Relaxed crystal structures

Co3Ir (P63/mmc), relaxed in OFR2:
{"group": "P6_3/mmc", "cell": {"a": 5.08, "c": 4.069}, "sites": [["Co", "6h", 0.8371, 0.6742, 0.25], ["Ir", "2c", "1/3", "2/3", 0.25]]}

Ni3Pt (P63/mmc), relaxed in OFR2:
{"group": "P6_3/mmc", "cell": {"a": 5.1, "c": 4.155}, "sites": [["Ni", "6h", 0.8372, 0.6744, 0.25], ["Pt", "2c", "1/3", "2/3", 0.25]]}
